Relaxed point defects in MgNb2O6 (Pbcn)

Each is one defect in a periodic cell, named by the atoms that it adds and removes. Nearby atoms may have rearranged, and its site needn't be the most stable one. Unless it was free, the lattice is the bulk crystal's, which may come from another functional.

Mn in place of one Mg atom (Mg15MnNb32O96, charge +3, atomic moments summing to 2 μB), loosely relaxed in r2SCAN:
144
Lattice="0 -11.4342 0 0 -5.7171 10.0569 -14.2169 0 0" pbc="T T T"
O -3.413 -9.267 0.401
O -8.234 -9.208 0.44
O -13.111 -6.397 0.444
O -3.604 -6.38 0.352
O -8.485 -6.33 0.4
O -8.228 -3.483 0.437
O -3.459 -3.517 0.38
O -12.893 -3.431 0.387
O -3.602 -0.687 0.365
O -8.469 -0.592 0.39
O -13.044 -9.325 0.483
O -13.173 -0.544 0.511
Nb -4.849 -10.37 1.248
Nb -2.281 -7.484 1.188
Nb -2.253 -1.793 1.239
Mn 0.001 -10.517 1.257
Nb -9.37 -10.368 1.261
Mg -7.108 -7.625 1.255
Nb -11.938 -7.488 1.314
Mg -0.001 -4.779 1.255
Nb -9.374 -4.632 1.257
Nb -4.845 -4.633 1.253
Mg -7.108 -1.906 1.256
Nb -11.96 -1.793 1.272
O -1.042 -11.977 2.001
O -1.168 -9.327 2.026
O -10.612 -12.123 2.146
O -5.744 -12.025 2.121
O -10.798 -9.266 2.115
O -5.982 -9.209 2.071
O -1.106 -6.4 2.066
O -5.728 -6.33 2.11
O -10.758 -3.52 2.13
O -5.989 -3.484 2.074
O -1.325 -3.429 2.124
O -10.615 -6.384 2.155
O -13.189 -10.708 2.822
O -8.471 -10.818 2.905
O -3.573 -10.734 2.874
O -12.904 -7.971 2.923
O -8.233 -7.939 2.948
O -3.398 -7.929 2.861
O -13.104 -5.069 2.95
O -8.464 -5.12 2.9
O -3.615 -5.025 2.876
O -12.88 -2.234 2.901
O -3.444 -2.141 2.883
O -8.229 -2.217 2.952
Nb -4.812 -6.804 3.748
Nb -9.374 -12.506 3.783
Nb -4.848 -12.513 3.773
Mg -0.006 -12.383 3.773
Nb -11.951 -9.628 3.802
Nb -2.276 -9.645 3.829
Mg -7.109 -9.517 3.769
Nb -9.36 -6.783 3.785
Mg -0.004 -6.64 3.772
Nb -11.956 -3.922 3.782
Nb -2.259 -3.922 3.766
Mg -7.109 -3.809 3.763
O -5.993 -13.669 4.583
O -1.333 -13.679 4.638
O -5.746 -10.828 4.62
O -1.103 -10.81 4.576
O -10.599 -10.739 4.642
O -1.327 -7.983 4.622
O -10.775 -7.92 4.608
O -5.966 -7.947 4.572
O -5.752 -5.135 4.62
O -1.12 -5.085 4.586
O -10.752 -13.604 4.666
O -10.59 -5.037 4.654
O -3.636 -12.135 5.41
O -13.075 -12.03 5.423
O -8.458 -12.044 5.419
O -3.449 -9.295 5.399
O -12.892 -9.182 5.409
O -3.617 -6.425 5.396
O -8.448 -6.337 5.426
O -3.465 -3.552 5.404
O -12.89 -3.451 5.415
O -8.224 -9.221 5.473
O -13.107 -6.352 5.477
O -8.226 -3.509 5.465
Mg -7.124 -13.368 6.286
Nb -11.981 -13.215 6.282
Nb -2.255 -13.228 6.273
Mg 0 -10.495 6.294
Nb -9.362 -10.378 6.306
Nb -4.859 -10.39 6.287
Mg -7.092 -7.65 6.281
Nb -11.963 -7.511 6.294
Nb -2.234 -7.497 6.286
Mg 0 -4.778 6.273
Nb -9.361 -4.67 6.282
Nb -4.854 -4.662 6.262
O -5.992 -14.939 7.094
O -5.767 -12.054 7.14
O -1.111 -12.069 7.089
O -5.992 -9.226 7.102
O -5.756 -6.326 7.149
O -1.141 -6.312 7.145
O -10.771 -15.014 7.17
O -1.325 -14.898 7.157
O -10.599 -12.143 7.171
O -10.753 -9.271 7.162
O -1.329 -9.166 7.152
O -10.581 -6.42 7.156
O -12.891 -13.701 7.945
O -8.465 -10.851 7.948
O -3.628 -10.751 7.914
O -12.884 -7.965 7.93
O -3.463 -7.884 7.902
O -8.472 -5.112 7.946
O -3.617 -5.018 7.928
O -8.25 -13.663 7.995
O -3.444 -13.635 7.959
O -13.098 -10.801 7.981
O -8.223 -7.95 7.984
O -13.112 -5.096 7.989
Nb -11.948 -15.362 8.748
Nb -2.261 -15.345 8.767
Mg -7.11 -15.234 8.798
Nb -9.403 -12.519 8.82
Nb -4.857 -12.501 8.782
Mg -14.213 -12.359 8.795
Nb -11.96 -9.64 8.803
Nb -2.262 -9.64 8.786
Mg -7.109 -9.524 8.806
Nb -9.367 -6.794 8.795
Nb -4.84 -6.788 8.786
Mg -14.21 -6.667 8.794
O -5.981 -13.659 9.62
O -1.317 -13.685 9.643
O -1.114 -10.787 9.617
O -5.986 -7.934 9.616
O -10.642 -16.454 9.693
O -5.748 -16.534 9.662
O -1.025 -16.425 9.744
O -10.814 -13.647 9.705
O -5.755 -10.836 9.666
O -10.601 -10.743 9.691
O -1.335 -7.95 9.667
O -10.772 -7.861 9.684

Mn in place of one Mg atom (Mg15MnNb32O96, charge +1, atomic moments summing to 3.9 μB), relaxed in r2SCAN:
144
Lattice="0 -11.4342 0 0 -5.7171 10.0569 -14.2169 0 0" pbc="T T T"
O -3.46 -9.266 0.381
O -12.907 -9.207 0.398
O -8.226 -9.211 0.436
O -13.104 -6.356 0.435
O -3.628 -6.405 0.38
O -8.454 -6.327 0.386
O -12.884 -3.462 0.381
O -8.224 -3.497 0.436
O -3.466 -3.542 0.384
O -3.621 -0.688 0.376
O -13.111 -0.631 0.448
O -8.452 -0.606 0.39
Nb -2.259 -7.503 1.244
Nb -2.27 -1.812 1.247
Mn 0.001 -10.534 1.254
Nb -9.369 -10.368 1.257
Nb -4.848 -10.368 1.252
Mg -7.108 -7.636 1.255
Nb -11.956 -7.503 1.266
Mg -0.001 -4.778 1.255
Nb -9.368 -4.653 1.257
Nb -4.85 -4.653 1.252
Mg -7.108 -1.92 1.255
Nb -11.944 -1.813 1.262
O -10.595 -12.124 2.134
O -1.101 -12.061 2.057
O -5.763 -12.039 2.121
O -10.757 -9.268 2.129
O -5.991 -9.211 2.075
O -1.313 -9.202 2.115
O -10.589 -6.407 2.131
O -1.113 -6.355 2.077
O -5.762 -6.325 2.125
O -10.75 -3.545 2.126
O -5.993 -3.498 2.074
O -1.333 -3.458 2.13
O -13.182 -10.716 2.832
O -8.454 -10.829 2.9
O -3.627 -10.739 2.895
O -12.881 -7.962 2.904
O -8.228 -7.942 2.948
O -3.457 -7.892 2.894
O -8.454 -5.119 2.9
O -3.632 -5.025 2.895
O -12.877 -2.241 2.899
O -8.227 -2.227 2.948
O -3.466 -2.163 2.899
O -13.104 -5.073 2.953
Nb -9.368 -12.503 3.771
Nb -4.853 -12.5 3.767
Mg -0.01 -12.383 3.771
Nb -11.956 -9.621 3.779
Nb -2.259 -9.639 3.772
Mg -7.11 -9.518 3.77
Nb -9.367 -6.786 3.775
Nb -4.842 -6.79 3.765
Mg 0 -6.65 3.771
Nb -11.958 -3.922 3.78
Nb -2.259 -3.931 3.77
Mg -7.11 -3.803 3.769
O -5.994 -13.661 4.586
O -1.334 -13.691 4.644
O -10.746 -13.603 4.648
O -5.766 -10.831 4.638
O -1.113 -10.804 4.582
O -10.601 -10.737 4.63
O -1.333 -7.968 4.644
O -10.768 -7.914 4.617
O -5.99 -7.943 4.587
O -5.765 -5.115 4.638
O -1.117 -5.087 4.598
O -10.588 -5.034 4.646
O -3.636 -12.131 5.415
O -13.08 -12.045 5.424
O -8.454 -12.041 5.412
O -3.467 -9.268 5.413
O -12.889 -9.185 5.399
O -3.632 -6.412 5.412
O -8.456 -6.335 5.415
O -3.464 -3.553 5.417
O -12.886 -3.458 5.415
O -8.23 -9.214 5.464
O -13.106 -6.357 5.472
O -8.224 -3.5 5.464
Mg -7.11 -13.358 6.283
Nb -11.967 -13.22 6.282
Nb -2.26 -13.229 6.275
Mg -0.005 -10.499 6.282
Nb -9.368 -10.375 6.29
Nb -4.845 -10.369 6.278
Mg -7.105 -7.641 6.285
Nb -11.956 -7.512 6.29
Nb -2.249 -7.502 6.285
Mg -14.213 -4.782 6.285
Nb -9.372 -4.651 6.288
Nb -4.849 -4.658 6.276
O -5.987 -14.932 7.103
O -1.11 -12.074 7.095
O -5.993 -9.219 7.103
O -1.136 -6.327 7.145
O -10.751 -14.988 7.155
O -1.328 -14.9 7.169
O -10.585 -12.132 7.155
O -5.759 -12.051 7.153
O -10.753 -9.273 7.15
O -1.332 -9.173 7.153
O -10.581 -6.417 7.152
O -5.761 -6.322 7.156
O -12.883 -13.687 7.924
O -8.453 -10.834 7.929
O -3.629 -10.749 7.922
O -12.881 -7.976 7.922
O -3.47 -7.883 7.921
O -8.452 -5.115 7.929
O -3.616 -5.018 7.938
O -8.227 -13.66 7.98
O -3.447 -13.629 7.951
O -13.099 -10.805 7.969
O -8.222 -7.943 7.981
O -13.102 -5.088 7.984
Nb -11.959 -15.357 8.797
Nb -2.261 -15.338 8.79
Mg -7.108 -15.235 8.797
Nb -9.374 -12.507 8.804
Nb -4.849 -12.504 8.794
Mg 0.001 -12.367 8.796
Nb -11.959 -9.648 8.799
Nb -2.26 -9.64 8.789
Mg -7.108 -9.52 8.798
Nb -9.362 -6.783 8.802
Nb -4.848 -6.786 8.798
Mg -14.204 -6.667 8.795
O -5.989 -13.66 9.619
O -1.113 -10.79 9.615
O -5.989 -7.945 9.619
O -10.59 -16.459 9.673
O -5.764 -16.545 9.667
O -1.033 -16.433 9.734
O -1.335 -13.677 9.664
O -10.76 -13.612 9.675
O -5.765 -10.835 9.666
O -10.585 -10.745 9.673
O -1.337 -7.957 9.668
O -10.748 -7.884 9.668

Mn in place of one Mg atom (Mg15MnNb32O96, charge -1, atomic moments summing to 3.9 μB), loosely relaxed in r2SCAN:
144
Lattice="0 -11.4342 0 0 -5.7171 10.0569 -14.2169 0 0" pbc="T T T"
O -3.48 -9.263 0.376
O -12.878 -9.184 0.387
O -8.225 -9.211 0.44
O -13.107 -6.353 0.426
O -3.654 -6.409 0.39
O -8.435 -6.323 0.388
O -12.882 -3.473 0.39
O -8.227 -3.497 0.44
O -3.473 -3.546 0.377
O -13.1 -0.66 0.423
O -3.645 -0.692 0.38
O -8.443 -0.607 0.392
Nb -4.849 -10.372 1.244
Nb -11.965 -7.515 1.248
Nb -4.849 -4.659 1.24
Nb -2.266 -1.808 1.242
Mn -0.003 -10.494 1.255
Nb -9.368 -10.37 1.265
Mg -7.108 -7.641 1.255
Nb -2.253 -7.512 1.261
Mg 0 -4.787 1.255
Nb -9.369 -4.659 1.27
Mg -7.109 -1.926 1.256
Nb -11.954 -1.809 1.269
O -10.572 -12.126 2.128
O -1.121 -12.093 2.089
O -5.773 -12.041 2.12
O -10.741 -9.265 2.131
O -5.992 -9.212 2.071
O -1.342 -9.183 2.114
O -10.564 -6.408 2.121
O -1.113 -6.351 2.088
O -5.78 -6.322 2.124
O -10.745 -3.546 2.133
O -5.992 -3.5 2.071
O -1.336 -3.473 2.118
O -8.439 -10.826 2.904
O -3.638 -10.739 2.887
O -12.872 -7.973 2.915
O -3.475 -7.878 2.911
O -13.097 -5.087 2.947
O -8.438 -5.106 2.905
O -3.639 -5.024 2.892
O -12.882 -2.259 2.912
O -3.474 -2.17 2.896
O -13.089 -10.819 2.96
O -8.22 -7.934 2.952
O -8.221 -2.216 2.953
Nb -9.367 -12.492 3.78
Nb -4.85 -12.495 3.761
Mg -0.001 -12.374 3.779
Nb -11.964 -9.623 3.777
Nb -2.269 -9.629 3.772
Mg -7.106 -9.509 3.767
Nb -9.377 -6.78 3.77
Nb -4.861 -6.774 3.764
Mg -14.208 -6.653 3.775
Nb -11.963 -3.924 3.781
Nb -2.257 -3.927 3.76
Mg -7.103 -3.793 3.768
O -5.989 -13.658 4.587
O -1.335 -13.689 4.635
O -10.744 -13.601 4.647
O -5.771 -10.827 4.63
O -1.111 -10.788 4.588
O -10.572 -10.737 4.645
O -1.329 -7.965 4.639
O -5.993 -7.943 4.592
O -5.77 -5.108 4.637
O -1.111 -5.079 4.591
O -10.578 -5.023 4.642
O -10.736 -7.888 4.659
O -3.634 -12.125 5.403
O -8.438 -12.043 5.421
O -3.467 -9.274 5.426
O -12.883 -9.182 5.422
O -3.635 -6.407 5.407
O -8.442 -6.323 5.417
O -3.469 -3.551 5.407
O -12.884 -3.466 5.418
O -13.1 -12.073 5.469
O -8.217 -9.213 5.462
O -13.096 -6.353 5.47
O -8.216 -3.493 5.46
Mg -7.103 -13.357 6.283
Nb -11.951 -13.229 6.292
Nb -2.262 -13.231 6.271
Mg -0.001 -10.498 6.281
Nb -9.365 -10.37 6.282
Nb -4.862 -10.375 6.283
Mg -7.112 -7.639 6.282
Nb -11.953 -7.515 6.296
Nb -2.264 -7.513 6.274
Mg -14.215 -4.782 6.287
Nb -9.352 -4.659 6.285
Nb -4.848 -4.651 6.284
O -10.75 -14.989 7.141
O -5.994 -14.929 7.106
O -1.335 -14.899 7.145
O -1.119 -12.071 7.098
O -5.773 -12.042 7.144
O -5.996 -9.208 7.109
O -1.115 -6.358 7.098
O -5.776 -6.324 7.145
O -10.579 -12.125 7.16
O -10.75 -9.271 7.157
O -1.334 -9.184 7.15
O -10.58 -6.408 7.164
O -12.883 -13.683 7.93
O -3.479 -13.604 7.908
O -8.449 -10.825 7.936
O -3.639 -10.741 7.928
O -12.88 -7.972 7.932
O -3.472 -7.883 7.923
O -8.446 -5.11 7.941
O -3.644 -5.024 7.923
O -8.223 -13.661 7.973
O -13.105 -10.797 7.978
O -8.227 -7.941 7.977
O -13.102 -5.073 7.982
Nb -11.944 -15.347 8.794
Nb -2.257 -15.34 8.791
Mg -7.11 -15.225 8.8
Nb -9.353 -12.491 8.803
Nb -4.844 -12.496 8.795
Mg -0.006 -12.371 8.793
Nb -11.956 -9.644 8.807
Nb -2.254 -9.641 8.788
Mg -7.115 -9.509 8.8
Nb -9.364 -6.78 8.808
Nb -4.852 -6.776 8.788
Mg -14.215 -6.66 8.789
O -1.13 -16.538 9.601
O -5.999 -13.65 9.616
O -1.121 -10.806 9.619
O -5.997 -7.934 9.616
O -10.58 -16.458 9.68
O -5.78 -16.543 9.663
O -1.342 -13.69 9.656
O -10.739 -13.594 9.661
O -5.782 -10.823 9.662
O -10.579 -10.744 9.678
O -1.333 -7.976 9.66
O -10.742 -7.885 9.672

Mn in place of one Mg atom (Mg15MnNb32O96, charge -3, atomic moments summing to 2 μB), loosely relaxed in r2SCAN:
144
Lattice="0 -11.4342 0 0 -5.7171 10.0569 -14.2169 0 0" pbc="T T T"
O -12.917 -9.255 0.413
O -3.485 -9.267 0.39
O -8.211 -9.213 0.43
O -13.121 -6.356 0.401
O -3.677 -6.388 0.368
O -8.404 -6.324 0.381
O -12.881 -3.493 0.397
O -8.222 -3.51 0.436
O -3.464 -3.544 0.377
O -13.094 -0.702 0.418
O -3.648 -0.69 0.382
O -8.431 -0.612 0.398
Nb -4.855 -10.371 1.245
Nb -11.958 -7.543 1.175
Nb -4.846 -4.676 1.229
Nb -2.28 -1.824 1.224
Mn -0.001 -10.552 1.255
Nb -9.355 -10.372 1.261
Mg -7.108 -7.651 1.253
Nb -2.26 -7.539 1.336
Mg 0 -4.815 1.255
Nb -9.362 -4.677 1.278
Mg -7.107 -1.945 1.256
Nb -11.938 -1.823 1.29
O -10.566 -12.125 2.127
O -1.123 -12.134 2.091
O -5.78 -12.046 2.111
O -10.734 -9.266 2.119
O -1.307 -9.253 2.092
O -5.998 -9.216 2.08
O -10.542 -6.385 2.146
O -1.098 -6.353 2.111
O -5.81 -6.326 2.126
O -10.75 -3.544 2.134
O -5.989 -3.514 2.075
O -1.339 -3.49 2.111
O -8.437 -10.823 2.916
O -3.647 -10.731 2.885
O -8.219 -7.949 2.947
O -8.432 -5.099 2.925
O -3.645 -5.027 2.904
O -12.892 -2.259 2.912
O -8.219 -2.217 2.949
O -3.481 -2.172 2.888
O -13.068 -10.849 2.985
O -12.86 -7.978 2.96
O -3.53 -7.888 2.976
O -13.099 -5.075 2.952
Nb -2.267 -9.584 3.738
Nb -9.389 -6.779 3.744
Nb -9.355 -12.481 3.784
Nb -4.843 -12.484 3.753
Mg -0.014 -12.364 3.787
Nb -11.988 -9.574 3.755
Mg -7.113 -9.499 3.776
Nb -4.899 -6.751 3.775
Mg -14.186 -6.654 3.775
Nb -11.953 -3.924 3.791
Nb -2.249 -3.933 3.753
Mg -7.1 -3.786 3.773
O -1.345 -13.689 4.621
O -10.744 -13.589 4.628
O -5.99 -13.641 4.582
O -5.776 -10.819 4.622
O -1.126 -10.772 4.577
O -10.572 -10.729 4.646
O -1.337 -7.955 4.627
O -6.018 -7.933 4.608
O -1.108 -5.083 4.598
O -10.714 -7.89 4.69
O -5.776 -5.088 4.655
O -10.583 -5.024 4.654
O -3.645 -12.129 5.399
O -8.427 -12.038 5.419
O -12.882 -9.19 5.444
O -3.653 -6.405 5.423
O -8.452 -6.312 5.415
O -12.897 -3.466 5.416
O -3.475 -3.549 5.389
O -13.118 -12.083 5.471
O -3.47 -9.278 5.459
O -8.219 -9.211 5.472
O -13.092 -6.351 5.474
O -8.216 -3.48 5.46
Mg -7.088 -13.346 6.283
Nb -11.951 -13.229 6.285
Nb -2.267 -13.237 6.263
Mg -0.013 -10.503 6.264
Nb -9.394 -10.364 6.265
Nb -4.867 -10.375 6.281
Mg -7.13 -7.626 6.284
Nb -11.952 -7.521 6.299
Nb -2.274 -7.514 6.278
Mg -14.204 -4.785 6.3
Nb -9.347 -4.657 6.29
Nb -4.823 -4.645 6.303
O -10.75 -14.998 7.108
O -5.995 -14.927 7.097
O -1.34 -14.908 7.121
O -10.561 -12.12 7.144
O -1.129 -12.072 7.096
O -5.998 -9.197 7.106
O -1.321 -9.188 7.144
O -1.106 -6.37 7.094
O -5.783 -6.319 7.148
O -5.769 -12.029 7.152
O -10.743 -9.265 7.176
O -10.573 -6.409 7.172
O -12.878 -13.673 7.946
O -3.5 -13.607 7.882
O -8.443 -10.801 7.917
O -3.633 -10.736 7.916
O -3.468 -7.873 7.944
O -8.439 -5.104 7.947
O -3.648 -5.011 7.928
O -8.199 -13.654 7.958
O -13.11 -10.802 7.966
O -12.869 -7.974 7.951
O -8.226 -7.923 7.985
O -13.096 -5.057 7.987
Nb -11.954 -15.3 8.826
Nb -2.226 -15.289 8.809
Mg -7.104 -15.216 8.792
Nb -9.32 -12.47 8.786
Nb -4.828 -12.492 8.818
Mg -0.029 -12.372 8.794
Nb -11.968 -9.652 8.813
Nb -2.257 -9.635 8.775
Mg -7.117 -9.501 8.795
Nb -9.377 -6.769 8.816
Nb -4.857 -6.764 8.784
Mg -14.202 -6.649 8.777
O -1.148 -16.565 9.578
O -5.993 -13.663 9.617
O -1.354 -13.699 9.613
O -10.684 -13.604 9.596
O -5.784 -10.814 9.642
O -1.118 -10.792 9.616
O -5.995 -7.932 9.616
O -5.784 -16.539 9.661
O -10.573 -16.445 9.684
O -10.575 -10.743 9.673
O -1.322 -7.976 9.656
O -10.733 -7.893 9.683

Mn in place of one Mg atom (Mg15MnNb32O96, charge +5), loosely relaxed in r2SCAN:
144
Lattice="0 -11.4342 0 0 -5.7171 10.0569 -14.2169 0 0" pbc="T T T"
O -3.597 -6.351 0.339
O -3.348 -9.276 0.436
O -8.244 -9.202 0.438
O -13.116 -6.415 0.438
O -8.496 -6.332 0.405
O -8.229 -3.467 0.438
O -3.464 -3.519 0.372
O -12.892 -3.443 0.378
O -3.584 -0.679 0.357
O -8.482 -0.58 0.389
O -13.145 -9.387 0.516
O -13.181 -0.559 0.523
Nb -2.308 -7.444 1.173
Nb -9.373 -4.618 1.249
Nb -2.256 -1.813 1.241
Mn -14.211 -10.481 1.254
Nb -9.367 -10.373 1.25
Nb -4.851 -10.374 1.258
Mg -7.107 -7.624 1.255
Nb -11.909 -7.442 1.334
Mg -0.001 -4.784 1.256
Nb -4.846 -4.619 1.259
Mg -7.108 -1.891 1.255
Nb -11.957 -1.814 1.271
O -1.036 -11.999 1.99
O -1.07 -9.397 1.998
O -5.734 -12.015 2.122
O -10.869 -9.276 2.074
O -5.975 -9.204 2.071
O -1.1 -6.418 2.071
O -5.718 -6.334 2.105
O -10.754 -3.519 2.138
O -5.99 -3.47 2.071
O -1.328 -3.443 2.134
O -10.631 -12.117 2.152
O -10.619 -6.352 2.17
O -13.218 -10.715 2.73
O -8.487 -10.806 2.904
O -3.551 -10.722 2.868
O -12.936 -7.999 2.894
O -8.246 -7.95 2.937
O -3.368 -7.942 2.851
O -8.459 -5.131 2.895
O -3.615 -5.031 2.871
O -12.886 -2.244 2.898
O -8.229 -2.214 2.946
O -3.446 -2.149 2.889
O -13.096 -5.083 2.954
Nb -4.815 -6.798 3.748
Mg -7.103 -3.804 3.748
Nb -9.373 -12.505 3.773
Nb -4.843 -12.518 3.778
Mg -0.032 -12.415 3.762
Nb -11.934 -9.613 3.82
Mg -7.107 -9.522 3.767
Nb -9.342 -6.777 3.776
Mg -0.006 -6.64 3.783
Nb -11.956 -3.93 3.788
Nb -2.259 -3.934 3.775
Nb -2.349 -9.609 3.896
O -1.059 -10.766 4.503
O -5.989 -13.67 4.583
O -1.338 -13.684 4.649
O -5.74 -10.828 4.623
O -10.605 -10.726 4.636
O -5.959 -7.95 4.569
O -1.341 -7.97 4.632
O -10.796 -7.939 4.564
O -5.757 -5.141 4.611
O -1.12 -5.089 4.603
O -10.757 -13.595 4.664
O -10.582 -5.047 4.656
O -3.629 -12.131 5.411
O -13.072 -11.992 5.377
O -8.465 -12.043 5.416
O -3.457 -9.306 5.438
O -12.906 -9.169 5.388
O -8.436 -6.356 5.425
O -3.617 -6.426 5.398
O -3.463 -3.554 5.419
O -12.889 -3.437 5.42
O -8.226 -9.221 5.47
O -13.107 -6.341 5.499
O -8.212 -3.514 5.451
Mg -7.135 -13.378 6.28
Nb -11.99 -13.178 6.25
Nb -2.26 -13.229 6.274
Mg -0.008 -10.482 6.28
Nb -9.351 -10.38 6.314
Nb -4.894 -10.415 6.31
Mg -7.078 -7.661 6.287
Nb -11.958 -7.51 6.296
Nb -2.227 -7.465 6.316
Mg -14.212 -4.766 6.288
Nb -9.319 -4.699 6.257
Nb -4.866 -4.665 6.254
O -10.76 -15.022 7.126
O -5.991 -14.94 7.097
O -5.777 -12.074 7.141
O -1.109 -12.061 7.068
O -10.754 -9.271 7.149
O -6.005 -9.232 7.116
O -1.314 -14.888 7.181
O -10.601 -12.144 7.169
O -1.329 -9.152 7.15
O -10.587 -6.412 7.157
O -5.751 -6.325 7.153
O -1.148 -6.275 7.192
O -12.875 -13.688 7.936
O -3.633 -10.762 7.911
O -12.878 -7.965 7.919
O -3.46 -7.876 7.904
O -8.478 -5.109 7.945
O -3.614 -5.009 7.933
O -8.257 -13.666 7.997
O -3.42 -13.654 8.006
O -8.461 -10.857 7.956
O -13.098 -10.803 7.964
O -8.227 -7.951 7.983
O -13.154 -5.05 8.062
Nb -11.867 -15.327 8.666
Nb -2.28 -15.337 8.751
Mg -7.109 -15.238 8.8
Nb -9.399 -12.512 8.82
Nb -4.874 -12.495 8.79
Mg -14.21 -12.357 8.784
Nb -11.96 -9.649 8.795
Nb -2.261 -9.647 8.781
Mg -7.112 -9.521 8.82
Nb -9.373 -6.802 8.789
Nb -4.841 -6.789 8.796
Mg -14.187 -6.697 8.804
O -5.97 -13.668 9.63
O -1.121 -10.802 9.613
O -5.987 -7.933 9.621
O -5.733 -16.524 9.664
O -10.669 -16.439 9.703
O -10.845 -13.66 9.714
O -1.277 -13.719 9.674
O -5.758 -10.849 9.671
O -10.603 -10.749 9.697
O -1.33 -7.961 9.671
O -10.773 -7.865 9.679
O -0.993 -16.432 9.835

Mn in place of one Mg atom (Mg15MnNb32O96, charge -2, atomic moments summing to 2.9 μB), loosely relaxed in r2SCAN:
144
Lattice="0 -11.4342 0 0 -5.7171 10.0569 -14.2169 0 0" pbc="T T T"
O -3.489 -9.264 0.39
O -12.907 -9.249 0.406
O -8.218 -9.212 0.433
O -13.123 -6.351 0.398
O -3.684 -6.389 0.369
O -8.413 -6.323 0.379
O -12.878 -3.488 0.397
O -8.227 -3.51 0.441
O -3.475 -3.541 0.375
O -13.095 -0.696 0.416
O -3.649 -0.689 0.383
O -8.438 -0.613 0.398
Nb -4.856 -10.368 1.241
Nb -11.962 -7.531 1.171
Nb -4.85 -4.674 1.219
Nb -2.277 -1.818 1.229
Mn -0.001 -10.541 1.254
Nb -9.362 -10.367 1.268
Mg -7.108 -7.646 1.255
Nb -2.256 -7.529 1.337
Mg 0.001 -4.811 1.256
Nb -9.368 -4.672 1.287
Mg -7.107 -1.941 1.256
Nb -11.941 -1.818 1.281
O -10.568 -12.125 2.128
O -1.122 -12.129 2.093
O -5.777 -12.046 2.115
O -10.729 -9.265 2.12
O -5.998 -9.212 2.077
O -1.31 -9.247 2.102
O -10.537 -6.387 2.144
O -5.802 -6.321 2.132
O -1.096 -6.349 2.115
O -10.74 -3.542 2.137
O -5.989 -3.514 2.07
O -1.34 -3.487 2.113
O -8.433 -10.825 2.905
O -3.642 -10.734 2.883
O -8.426 -5.097 2.915
O -3.643 -5.029 2.892
O -12.884 -2.262 2.91
O -3.479 -2.171 2.891
O -13.069 -10.853 2.983
O -12.856 -7.981 2.953
O -8.217 -7.942 2.951
O -3.522 -7.886 2.987
O -13.093 -5.081 2.95
O -8.218 -2.211 2.955
Nb -2.271 -9.595 3.739
Nb -9.396 -6.782 3.749
Nb -2.256 -3.939 3.749
Nb -9.366 -12.486 3.785
Nb -4.847 -12.487 3.753
Mg -0.008 -12.369 3.788
Nb -12 -9.576 3.757
Mg -7.109 -9.503 3.773
Nb -4.898 -6.757 3.78
Mg -14.183 -6.656 3.775
Nb -11.958 -3.926 3.788
Mg -7.094 -3.788 3.773
O -1.342 -13.69 4.623
O -10.743 -13.595 4.636
O -5.987 -13.648 4.584
O -5.772 -10.822 4.624
O -1.123 -10.769 4.579
O -10.568 -10.726 4.637
O -1.331 -7.953 4.635
O -6.014 -7.94 4.608
O -1.105 -5.077 4.594
O -10.579 -5.022 4.648
O -10.715 -7.895 4.69
O -5.767 -5.091 4.658
O -3.638 -12.128 5.398
O -8.435 -12.036 5.418
O -12.877 -9.19 5.443
O -3.64 -6.406 5.422
O -8.455 -6.31 5.413
O -12.886 -3.467 5.415
O -3.473 -3.55 5.39
O -13.109 -12.084 5.477
O -3.466 -9.28 5.458
O -8.218 -9.207 5.468
O -13.088 -6.353 5.478
O -8.214 -3.478 5.459
Mg -7.088 -13.343 6.281
Nb -11.948 -13.23 6.293
Nb -2.264 -13.236 6.257
Mg -0.012 -10.499 6.269
Nb -9.393 -10.359 6.257
Nb -4.868 -10.373 6.287
Mg -7.13 -7.623 6.285
Nb -11.949 -7.518 6.307
Nb -2.268 -7.516 6.27
Mg -14.205 -4.782 6.298
Nb -9.345 -4.653 6.284
Nb -4.823 -4.641 6.307
O -10.752 -14.998 7.109
O -5.995 -14.924 7.101
O -1.343 -14.907 7.123
O -10.575 -12.124 7.146
O -1.129 -12.072 7.092
O -6.001 -9.196 7.107
O -1.107 -6.37 7.088
O -5.77 -12.029 7.153
O -10.745 -9.269 7.176
O -1.331 -9.185 7.153
O -10.58 -6.41 7.173
O -5.782 -6.318 7.15
O -12.882 -13.671 7.932
O -3.502 -13.612 7.877
O -8.454 -10.805 7.914
O -3.637 -10.736 7.923
O -12.873 -7.974 7.943
O -3.473 -7.878 7.932
O -8.442 -5.108 7.944
O -3.649 -5.014 7.932
O -8.203 -13.661 7.957
O -13.113 -10.795 7.974
O -8.229 -7.929 7.983
O -13.095 -5.049 7.99
Nb -11.945 -15.312 8.827
Nb -2.22 -15.293 8.81
Mg -7.106 -15.22 8.795
Nb -9.315 -12.473 8.785
Nb -4.821 -12.498 8.813
Mg -0.033 -12.375 8.793
Nb -11.962 -9.655 8.817
Nb -2.255 -9.642 8.783
Mg -7.124 -9.503 8.794
Nb -9.369 -6.771 8.818
Nb -4.851 -6.771 8.782
Mg -14.208 -6.652 8.777
O -1.148 -16.57 9.58
O -5.998 -13.657 9.616
O -1.355 -13.702 9.617
O -10.693 -13.598 9.586
O -5.792 -10.812 9.649
O -1.123 -10.8 9.619
O -5.998 -7.929 9.613
O -10.573 -16.45 9.683
O -5.785 -16.541 9.663
O -10.577 -10.748 9.678
O -1.331 -7.979 9.657
O -10.737 -7.89 9.678
